Relaxed structures: amorphous Al0.8Zr0.2O1.37N0.15 on 4H-SiC

The learned potential PET-MAD made the insulator by melting and quenching. DFT then relaxed each cell, the stacks only partly.

A periodic stack with two interfaces, and hydrogen caps where the channel is cut (Al36C120H24N8O72Si120Zr9), relaxed in r2SCAN:
389
Lattice="9.2284 5.328 0 -9.2284 5.328 0 0 0 44.7925" pbc="T T T"
Si -1.56 2.655 0.037
Si 6.136 5.303 0.002
Si -6.168 5.356 0.023
Si 1.539 8.021 0.008
Si 3.056 5.33 0.052
Si 4.597 7.968 0.055
C -0.008 1.785 0.647
C 3.064 1.806 0.597
C -4.636 4.434 0.621
C -1.559 4.432 0.639
C 7.701 4.449 0.577
C -7.698 4.455 0.628
C 1.486 4.472 0.581
C -3.069 7.082 0.572
C -0.013 7.144 0.605
C 3.052 7.116 0.643
C 6.138 7.087 0.639
C 4.6 4.43 0.652
Si 0 1.775 2.516
Si 3.073 1.785 2.497
Si -7.694 4.443 2.515
Si -4.616 4.439 2.515
Si -1.539 4.437 2.517
Si 1.525 4.443 2.495
Si 4.612 4.435 2.518
Si -3.071 7.098 2.492
Si -0.003 7.113 2.507
Si 3.071 7.108 2.526
Si 6.151 7.097 2.521
Si -1.533 9.769 2.497
C -1.538 0.888 3.142
C 1.538 0.888 3.142
C -6.152 3.552 3.142
C -3.076 3.552 3.142
C 0 3.552 3.142
C 3.076 3.552 3.142
C 6.152 3.552 3.142
C -4.614 6.216 3.142
C -1.538 6.216 3.142
C 1.538 6.216 3.142
C 4.614 6.216 3.142
C 0 8.88 3.142
Si -1.538 0.888 5.036
Si 1.538 0.888 5.036
Si -6.152 3.552 5.036
Si -3.076 3.552 5.036
Si 0 3.552 5.036
Si 3.076 3.552 5.036
Si 6.152 3.552 5.036
Si -4.614 6.216 5.036
Si -1.538 6.216 5.036
Si 1.538 6.216 5.036
Si 4.614 6.216 5.036
Si 0 8.88 5.036
C -3.076 1.776 5.666
C 0 1.776 5.666
C 3.076 1.776 5.666
C -7.69 4.44 5.666
C -4.614 4.44 5.666
C -1.538 4.44 5.666
C 1.538 4.44 5.666
C 4.614 4.44 5.666
C 7.69 4.44 5.666
C -3.076 7.104 5.666
C 0 7.104 5.666
C 3.076 7.104 5.666
Si -3.076 1.776 7.554
Si 0 1.776 7.554
Si 3.076 1.776 7.554
Si -7.69 4.44 7.554
Si -4.614 4.44 7.554
Si -1.538 4.44 7.554
Si 1.538 4.44 7.554
Si 4.614 4.44 7.554
Si 7.69 4.44 7.554
Si -3.076 7.104 7.554
Si 0 7.104 7.554
Si 3.076 7.104 7.554
C 0 0 8.178
C -4.614 2.664 8.178
C -1.538 2.664 8.178
C 1.538 2.664 8.178
C 4.614 2.664 8.178
C -6.152 5.328 8.178
C -3.076 5.328 8.178
C 0 5.328 8.178
C 3.076 5.328 8.178
C 6.152 5.328 8.178
C -1.538 7.992 8.178
C 1.538 7.992 8.178
Si 0 0 10.071
Si -4.614 2.664 10.071
Si -1.538 2.664 10.071
Si 1.538 2.664 10.071
Si 4.614 2.664 10.071
Si -6.152 5.328 10.071
Si -3.076 5.328 10.071
Si 0 5.328 10.071
Si 3.076 5.328 10.071
Si 6.152 5.328 10.071
Si -1.538 7.992 10.071
Si 1.538 7.992 10.071
C -3.076 1.776 10.702
C 0 1.776 10.702
C 3.076 1.776 10.702
C -7.69 4.44 10.702
C -4.614 4.44 10.702
C -1.538 4.44 10.702
C 1.538 4.44 10.702
C 4.614 4.44 10.702
C 7.69 4.44 10.702
C -3.076 7.104 10.702
C 0 7.104 10.702
C 3.076 7.104 10.702
H -3.076 1.776 11.772
H 0 1.776 11.772
H 3.076 1.776 11.772
H -7.69 4.44 11.772
H -4.614 4.44 11.772
H -1.538 4.44 11.772
H 1.538 4.44 11.772
H 4.614 4.44 11.772
H 7.69 4.44 11.772
H -3.076 7.104 11.772
H 0 7.104 11.772
H 3.076 7.104 11.772
H -3.076 1.776 15.632
H 0 1.776 15.632
H 3.076 1.776 15.632
H -7.69 4.44 15.632
H -4.614 4.44 15.632
H -1.538 4.44 15.632
H 1.538 4.44 15.632
H 4.614 4.44 15.632
H 7.69 4.44 15.632
H -3.076 7.104 15.632
H 0 7.104 15.632
H 3.076 7.104 15.632
C -3.076 1.776 16.702
C 0 1.776 16.702
C 3.076 1.776 16.702
C -7.69 4.44 16.702
C -4.614 4.44 16.702
C -1.538 4.44 16.702
C 1.538 4.44 16.702
C 4.614 4.44 16.702
C 7.69 4.44 16.702
C -3.076 7.104 16.702
C 0 7.104 16.702
C 3.076 7.104 16.702
Si 0 0 17.333
Si -4.614 2.664 17.333
Si -1.538 2.664 17.333
Si 1.538 2.664 17.333
Si 4.614 2.664 17.333
Si -6.152 5.328 17.333
Si -3.076 5.328 17.333
Si 0 5.328 17.333
Si 3.076 5.328 17.333
Si 6.152 5.328 17.333
Si -1.538 7.992 17.333
Si 1.538 7.992 17.333
C 0 0 19.227
C -4.614 2.664 19.227
C -1.538 2.664 19.227
C 1.538 2.664 19.227
C 4.614 2.664 19.227
C -6.152 5.328 19.227
C -3.076 5.328 19.227
C 0 5.328 19.227
C 3.076 5.328 19.227
C 6.152 5.328 19.227
C -1.538 7.992 19.227
C 1.538 7.992 19.227
Si -3.076 1.776 19.85
Si 0 1.776 19.85
Si 3.076 1.776 19.85
Si -7.69 4.44 19.85
Si -4.614 4.44 19.85
Si -1.538 4.44 19.85
Si 1.538 4.44 19.85
Si 4.614 4.44 19.85
Si 7.69 4.44 19.85
Si -3.076 7.104 19.85
Si 0 7.104 19.85
Si 3.076 7.104 19.85
C -3.076 1.776 21.738
C 0 1.776 21.738
C 3.076 1.776 21.738
C -7.69 4.44 21.738
C -4.614 4.44 21.738
C -1.538 4.44 21.738
C 1.538 4.44 21.738
C 4.614 4.44 21.738
C 7.69 4.44 21.738
C -3.076 7.104 21.738
C 0 7.104 21.738
C 3.076 7.104 21.738
Si -1.538 0.888 22.369
Si 1.538 0.888 22.369
Si -6.152 3.552 22.369
Si -3.076 3.552 22.369
Si 0 3.552 22.369
Si 3.076 3.552 22.369
Si 6.152 3.552 22.369
Si -4.614 6.216 22.369
Si -1.538 6.216 22.369
Si 1.538 6.216 22.369
Si 4.614 6.216 22.369
Si 0 8.88 22.369
C -1.538 0.888 24.262
C 1.538 0.888 24.262
C -6.152 3.552 24.262
C -3.076 3.552 24.262
C 0 3.552 24.262
C 3.076 3.552 24.262
C 6.152 3.552 24.262
C -4.614 6.216 24.262
C -1.538 6.216 24.262
C 1.538 6.216 24.262
C 4.614 6.216 24.262
C 0 8.88 24.262
Si -3.079 1.782 24.924
Si -0.003 1.772 24.889
Si -7.688 4.444 24.895
Si -4.613 4.426 24.891
Si -1.542 4.423 24.896
Si 1.537 4.437 24.906
Si 4.62 4.446 24.864
Si -6.152 7.102 24.871
Si -3.066 7.106 24.867
Si 0.003 7.102 24.896
Si 3.081 7.105 24.922
Si -1.528 9.756 24.91
C 4.642 4.447 26.729
C -3.049 7.098 26.741
C -3.068 1.771 26.836
C 0.003 1.763 26.769
C -4.601 4.406 26.752
C -1.544 4.401 26.798
C 1.537 4.419 26.834
C -7.678 4.452 26.784
C -6.133 7.106 26.753
C 0.016 7.087 26.798
C 3.084 7.098 26.825
C -1.501 9.729 26.843
Si -3.095 5.307 27.323
Si -4.584 8.003 27.272
Si 0.023 0.013 27.432
Si 1.547 2.617 27.381
Si -6.098 5.316 27.38
Si -0.022 5.31 27.393
Si 3.101 5.317 27.42
Si 6.187 5.322 27.372
Si 1.552 8 27.395
Si -1.528 2.616 27.478
Si -1.516 7.927 27.467
Si -4.606 2.662 27.595
O 1.473 2.451 29.049
O 4.725 2.745 28.951
O 3.273 5.133 29.022
O 6.182 5.233 29.021
O -0.228 5.274 29.039
O -3.15 5.518 28.955
O 1.507 8.194 29.043
O 0.023 0.124 29.122
O -1.399 2.476 29.14
N -6.011 5.384 29.086
O -1.421 7.702 29.159
N -4.722 2.763 29.259
Al 4.733 4.448 29.649
Al -4.641 6.478 29.849
Al 2.952 8.902 29.964
Al -1.823 6.03 30.052
Al -7.385 6.197 30.071
Al -1.466 1.04 30.329
Zr 0.348 3.707 30.374
Zr 0.008 8.827 30.518
Al -4.257 2.457 31.041
O -6.018 7.111 30.994
N -7.537 4.649 31.135
O -3.343 6.587 31.098
O 7.78 4.712 31.197
O -1.158 4.822 31.241
O 6.21 6.561 31.343
O 1.907 4.238 31.362
O 4.785 4.189 31.405
O 3.192 7.69 31.432
O -0.16 1.962 31.473
O 0.359 7.324 31.689
O -3.852 3.955 31.784
Al 3.283 3.309 31.86
Al 6.279 4.949 32.177
Al -3.878 5.511 32.407
Al 1.901 7.302 32.547
Al -1.323 4.379 32.92
Al -7.092 4.912 32.87
O -5.464 5.71 33.306
O -2.399 5.651 33.429
Al -0.128 2.094 33.545
O 0.323 3.912 33.514
O -1.801 2.797 33.579
O 3.005 3.16 33.629
O 6.637 4.343 33.719
O 1.641 8.711 33.705
O 1.136 0.762 33.779
O 2.365 6.087 33.804
O 4.848 7.252 33.933
Al 1.856 4.441 34.181
Al -5.629 7.04 34.531
Al -3.191 2.894 34.681
O -3.986 7.486 34.843
Al 3.59 6.892 35.003
Al -2.882 6.087 35.051
Al -2.697 8.728 35.144
O -0.05 1.862 35.536
Al 1.378 8.408 35.489
N -3.586 4.54 35.594
Al -8.063 5.925 35.637
O -1.707 7.237 35.674
O 3.116 8.493 35.787
O 1.706 4.018 35.918
O 0.928 6.858 36.075
N -6.281 6.321 36.156
O -2.767 2.221 36.255
Al -5.215 4.549 36.448
O 3.705 5.89 36.361
O 0.726 9.751 36.404
O 6.566 4.382 36.548
Al 0.287 3.181 36.623
O -0.964 4.347 36.569
Al 2.428 5.108 37.147
Zr -0.653 6.332 37.233
Al -2.664 3.884 37.265
Zr 6.777 6.036 37.471
Al 2.967 2.162 37.72
O 1.144 2.341 38.008
O 3.391 3.876 38.106
N -4.524 3.961 38.102
O -2.432 5.544 38.175
O 1.083 5.455 38.3
O -1.864 2.705 38.539
O -0.845 7.859 38.492
O 8.521 5.609 38.607
O 5.245 6.027 38.711
O -5.231 6.805 38.913
Zr 0.382 9.207 38.942
O 2.009 7.92 39.144
Al 0.408 1.443 39.345
Al 4.288 4.688 39.415
Zr 4.069 7.856 39.382
Zr -3.924 5.581 39.541
Al 1.466 6.239 39.843
O -7.667 5.63 40.004
Al -1.971 2.698 40.25
N 3.199 5.889 40.348
O -0.387 2.109 40.778
N -5.184 4.131 40.848
O 5.261 4.131 40.819
O -3.499 2.087 40.939
O -2.322 4.272 40.907
O 0.014 6.303 40.896
O 0.322 8.922 40.98
O -2.826 6.79 41.068
Zr -7.088 4.547 41.646
Al -1.654 5.611 41.85
Al -3.785 3.671 42.043
Zr 4.548 5.877 42.005
Al -3.25 8.268 41.967
Al 0.05 7.595 42.149
Al -0.066 1.884 42.522
O -1.555 8.052 43.012
O 0.152 0.208 43.1
O 1.339 2.693 43.134
O -3.079 5.025 43.123
O -4.478 7.995 43.15
O 1.466 8.112 43.117
O -1.526 2.595 43.187
O 6.087 5.175 43.159
O -6.204 5.338 43.191
O 3.116 5.411 43.229
O -0.402 5.685 43.17
O 4.637 7.865 43.191
Si -1.557 8.013 44.749
Si 0.022 0.033 44.758
Si 1.514 2.696 44.752
Si 4.615 2.666 44.755
Si -3.095 5.276 44.776
Si -0.082 5.376 44.765

A periodic stack with two interfaces, and hydrogen caps where the channel is cut (Al36C120H24N8O72Si120Zr9), relaxed in r2SCAN:
389
Lattice="9.2284 5.328 0 -9.2284 5.328 0 0 0 44.9224" pbc="T T T"
Si -1.52 2.633 0.022
Si 3.092 5.225 0.026
Si -6.122 5.325 0.011
Si -1.528 7.995 0.018
Si 0.025 10.563 0.007
Si -4.628 7.964 0.067
C 0.028 1.721 0.556
C -4.573 4.406 0.554
C 1.542 4.402 0.625
C 4.65 4.411 0.62
C 3.107 7.04 0.565
C -3.065 7.079 0.599
C 0.025 7.1 0.554
C -1.532 9.748 0.632
C -7.65 4.416 0.654
C -1.525 4.415 0.653
C -6.141 7.088 0.661
C 6.19 7.075 0.665
Si 0.008 1.764 2.49
Si 3.073 1.774 2.529
Si -4.603 4.431 2.49
Si -1.541 4.435 2.522
Si 1.537 4.432 2.511
Si 4.621 4.438 2.52
Si -3.075 7.097 2.518
Si 0.008 7.107 2.485
Si 3.079 7.09 2.492
Si 6.159 7.099 2.525
Si -1.537 9.768 2.519
Si 1.544 9.762 2.519
C -1.538 0.888 3.142
C 1.538 0.888 3.142
C -6.152 3.552 3.142
C -3.076 3.552 3.142
C 0 3.552 3.142
C 3.076 3.552 3.142
C 6.152 3.552 3.142
C -4.614 6.216 3.142
C -1.538 6.216 3.142
C 1.538 6.216 3.142
C 4.614 6.216 3.142
C 0 8.88 3.142
Si -1.538 0.888 5.036
Si 1.538 0.888 5.036
Si -6.152 3.552 5.036
Si -3.076 3.552 5.036
Si 0 3.552 5.036
Si 3.076 3.552 5.036
Si 6.152 3.552 5.036
Si -4.614 6.216 5.036
Si -1.538 6.216 5.036
Si 1.538 6.216 5.036
Si 4.614 6.216 5.036
Si 0 8.88 5.036
C -3.076 1.776 5.666
C 0 1.776 5.666
C 3.076 1.776 5.666
C -7.69 4.44 5.666
C -4.614 4.44 5.666
C -1.538 4.44 5.666
C 1.538 4.44 5.666
C 4.614 4.44 5.666
C 7.69 4.44 5.666
C -3.076 7.104 5.666
C 0 7.104 5.666
C 3.076 7.104 5.666
Si -3.076 1.776 7.554
Si 0 1.776 7.554
Si 3.076 1.776 7.554
Si -7.69 4.44 7.554
Si -4.614 4.44 7.554
Si -1.538 4.44 7.554
Si 1.538 4.44 7.554
Si 4.614 4.44 7.554
Si 7.69 4.44 7.554
Si -3.076 7.104 7.554
Si 0 7.104 7.554
Si 3.076 7.104 7.554
C 0 0 8.178
C -4.614 2.664 8.178
C -1.538 2.664 8.178
C 1.538 2.664 8.178
C 4.614 2.664 8.178
C -6.152 5.328 8.178
C -3.076 5.328 8.178
C 0 5.328 8.178
C 3.076 5.328 8.178
C 6.152 5.328 8.178
C -1.538 7.992 8.178
C 1.538 7.992 8.178
Si 0 0 10.071
Si -4.614 2.664 10.071
Si -1.538 2.664 10.071
Si 1.538 2.664 10.071
Si 4.614 2.664 10.071
Si -6.152 5.328 10.071
Si -3.076 5.328 10.071
Si 0 5.328 10.071
Si 3.076 5.328 10.071
Si 6.152 5.328 10.071
Si -1.538 7.992 10.071
Si 1.538 7.992 10.071
C -3.076 1.776 10.702
C 0 1.776 10.702
C 3.076 1.776 10.702
C -7.69 4.44 10.702
C -4.614 4.44 10.702
C -1.538 4.44 10.702
C 1.538 4.44 10.702
C 4.614 4.44 10.702
C 7.69 4.44 10.702
C -3.076 7.104 10.702
C 0 7.104 10.702
C 3.076 7.104 10.702
H -3.076 1.776 11.772
H 0 1.776 11.772
H 3.076 1.776 11.772
H -7.69 4.44 11.772
H -4.614 4.44 11.772
H -1.538 4.44 11.772
H 1.538 4.44 11.772
H 4.614 4.44 11.772
H 7.69 4.44 11.772
H -3.076 7.104 11.772
H 0 7.104 11.772
H 3.076 7.104 11.772
H -3.076 1.776 15.632
H 0 1.776 15.632
H 3.076 1.776 15.632
H -7.69 4.44 15.632
H -4.614 4.44 15.632
H -1.538 4.44 15.632
H 1.538 4.44 15.632
H 4.614 4.44 15.632
H 7.69 4.44 15.632
H -3.076 7.104 15.632
H 0 7.104 15.632
H 3.076 7.104 15.632
C -3.076 1.776 16.702
C 0 1.776 16.702
C 3.076 1.776 16.702
C -7.69 4.44 16.702
C -4.614 4.44 16.702
C -1.538 4.44 16.702
C 1.538 4.44 16.702
C 4.614 4.44 16.702
C 7.69 4.44 16.702
C -3.076 7.104 16.702
C 0 7.104 16.702
C 3.076 7.104 16.702
Si 0 0 17.333
Si -4.614 2.664 17.333
Si -1.538 2.664 17.333
Si 1.538 2.664 17.333
Si 4.614 2.664 17.333
Si -6.152 5.328 17.333
Si -3.076 5.328 17.333
Si 0 5.328 17.333
Si 3.076 5.328 17.333
Si 6.152 5.328 17.333
Si -1.538 7.992 17.333
Si 1.538 7.992 17.333
C 0 0 19.227
C -4.614 2.664 19.227
C -1.538 2.664 19.227
C 1.538 2.664 19.227
C 4.614 2.664 19.227
C -6.152 5.328 19.227
C -3.076 5.328 19.227
C 0 5.328 19.227
C 3.076 5.328 19.227
C 6.152 5.328 19.227
C -1.538 7.992 19.227
C 1.538 7.992 19.227
Si -3.076 1.776 19.85
Si 0 1.776 19.85
Si 3.076 1.776 19.85
Si -7.69 4.44 19.85
Si -4.614 4.44 19.85
Si -1.538 4.44 19.85
Si 1.538 4.44 19.85
Si 4.614 4.44 19.85
Si 7.69 4.44 19.85
Si -3.076 7.104 19.85
Si 0 7.104 19.85
Si 3.076 7.104 19.85
C -3.076 1.776 21.738
C 0 1.776 21.738
C 3.076 1.776 21.738
C -7.69 4.44 21.738
C -4.614 4.44 21.738
C -1.538 4.44 21.738
C 1.538 4.44 21.738
C 4.614 4.44 21.738
C 7.69 4.44 21.738
C -3.076 7.104 21.738
C 0 7.104 21.738
C 3.076 7.104 21.738
Si -1.538 0.888 22.369
Si 1.538 0.888 22.369
Si -6.152 3.552 22.369
Si -3.076 3.552 22.369
Si 0 3.552 22.369
Si 3.076 3.552 22.369
Si 6.152 3.552 22.369
Si -4.614 6.216 22.369
Si -1.538 6.216 22.369
Si 1.538 6.216 22.369
Si 4.614 6.216 22.369
Si 0 8.88 22.369
C -1.538 0.888 24.262
C 1.538 0.888 24.262
C -6.152 3.552 24.262
C -3.076 3.552 24.262
C 0 3.552 24.262
C 3.076 3.552 24.262
C 6.152 3.552 24.262
C -4.614 6.216 24.262
C -1.538 6.216 24.262
C 1.538 6.216 24.262
C 4.614 6.216 24.262
C 0 8.88 24.262
Si -3.08 1.781 24.898
Si 0 1.777 24.893
Si 3.071 1.781 24.889
Si -7.693 4.442 24.906
Si -4.618 4.448 24.885
Si -1.543 4.448 24.916
Si 1.533 4.446 24.895
Si 4.606 4.443 24.912
Si -3.08 7.105 24.893
Si -0.005 7.105 24.903
Si 3.071 7.11 24.901
Si -1.539 9.764 24.887
C -3.101 1.808 26.808
C -0.012 1.79 26.78
C 3.048 1.81 26.761
C 7.672 4.441 26.756
C -7.707 4.464 26.817
C -4.641 4.479 26.762
C -1.567 4.474 26.845
C 1.51 4.476 26.772
C 4.581 4.471 26.839
C -3.105 7.125 26.765
C -0.028 7.122 26.784
C 3.055 7.146 26.802
Si -4.647 2.732 27.381
Si -1.536 2.685 27.403
Si 1.524 2.711 27.411
Si 4.587 2.671 27.401
Si 6.157 5.336 27.384
Si 9.19 5.33 27.393
Si -6.17 5.381 27.409
Si -3.131 5.376 27.432
Si -0.012 5.365 27.444
Si 3.02 5.38 27.436
Si -1.576 7.994 27.443
Si 1.488 8.013 27.433
O 6.319 5.37 29.021
O -6.051 5.5 29.047
O -4.662 7.873 29.044
O -1.478 2.595 29.057
N 1.551 2.775 29.135
O -4.647 2.895 29.063
O 9.084 5.327 29.051
O 0.089 5.411 29.101
O -3.328 5.468 29.081
O 2.812 5.509 29.073
N -1.638 7.962 29.145
O 1.421 7.958 29.076
Al 3.118 2.019 30.119
Al 1.544 4.577 30.094
Al -4.703 4.794 30.108
Al -3.174 7.215 30.199
Al -1.712 9.616 30.162
Zr 0.134 1.651 30.262
Al -0.321 7.038 30.259
Zr 6.118 7.111 30.286
Zr 2.794 7.331 30.515
O 5.991 3.591 31.032
O 2.96 3.686 31.078
O 7.66 6.038 31.11
O -1.785 6.246 31.123
N 4.508 6.336 31.131
O -4.753 6.407 31.104
O 1.833 1.133 31.249
O -3.223 3.707 31.327
O -5.765 3.914 31.306
N 1.178 6.231 31.294
O -0.467 8.723 31.284
O -0.116 3.581 31.433
Al 4.505 4.481 31.46
Al -1.693 4.613 31.698
Al -4.758 3.065 32.649
Zr -6.486 5.732 32.931
Al -0.428 9.027 32.964
Al 1.489 6.671 33.07
O 2.936 7.58 33.057
O 4.678 4.614 33.229
Zr 0.668 3.597 33.443
O -8.323 4.882 33.387
O -3.394 2.084 33.457
O -1.445 4.485 33.486
O 1.974 2.165 33.681
O -4.846 4.527 33.763
O 7.613 4.853 33.803
O 1.954 5.151 33.891
Al 5.97 5.641 33.858
O 0.06 7.525 33.906
O -0.745 2.128 33.987
Al -2.186 3.091 34.252
Al -0.218 0.537 34.391
Al 3.584 4.874 34.635
O -6.342 5.961 35.325
Al -5.114 4.759 35.515
N 5.07 5.713 35.519
O 3.674 3.38 35.589
Al -0.691 7.295 35.553
O -2.28 7.957 35.589
O 0.928 3.488 35.718
Al 2.259 2.253 35.867
O -2.916 3.281 35.887
O 0.108 0.552 36.042
O 3.554 8.482 36.153
O -0.864 5.647 36.285
Al 4.964 7.339 36.347
O 1.843 6.246 36.408
Zr 5.586 3.652 36.508
O 0.279 8.441 36.634
O -4.03 5.552 36.726
Al 0.774 4.896 36.755
Al -2.397 4.779 36.904
Al 1.996 7.891 36.855
Al -0.405 10.061 37.182
O 7.066 4.86 37.546
O 2.47 2.122 37.718
Al -5.109 6.549 37.972
O 4.861 6.877 38.096
N -4.165 8.095 38.234
O -1.773 4.264 38.38
O 1.129 4.6 38.475
O 2.306 8.179 38.627
Al 6.261 5.895 38.738
O 0.454 10.382 38.67
O -5.681 5.293 38.976
Al 1.904 3.113 39.142
Al -7.167 4.553 39.302
O -1.749 1.591 39.422
Al 3.607 7.084 39.406
Al -1.172 3.376 39.72
O 0.481 2.411 39.946
Al 5.016 3.374 39.946
Zr 0.44 6.339 39.95
Al -0.121 0.716 40.063
O 5.458 5.094 40.07
N 2.33 6.259 40.495
O 3.207 3.255 40.575
O -0.504 4.863 40.807
O 4.556 7.479 40.836
O -7.785 5.04 40.901
O -0.257 7.955 40.861
O -3.239 7.743 40.997
O -2.265 3.336 41.154
O 7.95 5.358 41.237
Zr 6.372 6.819 41.718
Al -0.932 9.131 41.998
Zr 3.106 6.873 42.27
Al 3.065 3.326 42.377
Al -1.365 4.336 42.36
Al -7.491 4.585 42.551
Al -3.177 7.158 42.559
N 1.798 8.144 43.133
O 1.725 2.669 43.25
O 3.139 5.005 43.239
O -2.834 5.482 43.194
O -1.581 2.731 43.316
O -0.116 5.164 43.313
O -6.191 5.407 43.319
O 6.223 5.418 43.267
O 4.798 7.699 43.273
O -4.671 7.922 43.286
O -1.754 8.077 43.261
O 0.092 10.194 43.295
Si 1.598 7.995 44.842
Si 1.563 2.628 44.872
Si -3.021 5.298 44.898
Si 0.005 5.288 44.906
Si 6.183 5.333 44.889
Si 4.686 7.923 44.895
